Computed properties of Cs2K2OAt2 (I4/mmm)

Cs2K2OAt2 was built from Cs2Rb2OAt2 (I4/mmm; itself a constructed crystal) by replacing Rb by K.

r2SCAN: meta-GGA DFT, gave the structure
HSE06: hybrid DFT, relaxed for itself
PBEsol: plane-wave DFT, relaxed for itself

Computing times, on virtual CPUs of a shared AMD EPYC server
Method | k-points | One run
r2SCAN | 4×4×4 | 53 s on 1 CPU
PBEsol | 4×4×4 | 42 s on 1 CPU
r2SCAN+D3(BJ) | 4×4×4 | 31 s on 1 CPU
HSE06 | 3×3×3 | 54 s on 2 CPUs
PBE0 | 3×3×3 | 58 s on 2 CPUs
One run is the wall time to compute the 7-atom cell from scratch, at fixed geometry with those k-points, plus any analysis of its bands, orbitals and charges, which differs between methods. Semilocal runs correct the energies, forces and stresses of HSE06 and PBE0 for a coarse k-mesh, and a single run's time leaves them out.

Spin-orbit coupling splits the 6p bands of At by 2 eV or more, so the gaps, masses and densities of states of a method without it are rough. The HSE06 k-mesh is coarse, which can put its gap about 0.05 eV off.

Property | Method and value
Band gap (eV) | r2SCAN gives 1.54, HSE06 gives 2.26, PBEsol gives 1.19
Formation energy (eV/atom) | r2SCAN gives −1.556, HSE06 gives −1.467, PBEsol gives −1.354
Volume per atom (Å³) | r2SCAN gives 42.40, HSE06 gives 43.06, PBEsol gives 40.71
Mean static permittivity | r2SCAN gives 6.8
Bulk modulus (GPa) | HSE06 gives 10, PBEsol gives 12
Harmonic-mean electron mass (m_e) | r2SCAN gives 0.310, HSE06 gives 0.312, PBEsol gives 0.279

In r2SCAN the gap is direct; the valence edge is mainly O p. PBE0 typically makes a semiconductor's gap 0.5 eV too wide. The hybrid PBE0 in a DFT program disagrees on the band gap, giving 2.96 eV.

At 0 K, r2SCAN finds no imaginary vibration at the zone centre.

The crystal is tetragonal (I4/mmm). Its primitive cell in extended XYZ format, in Å:
7
Lattice="0 -5.5811 0 -5.5811 0 0 2.7905 -2.7905 -9.5289" pbc="T T T"
O 0 0 0
K 0 -2.791 0
K -2.791 0 0
Cs -2.791 -2.791 -6.763
Cs 0 -5.581 -2.766
At -2.791 -2.791 -2.544
At 0 -5.581 -6.985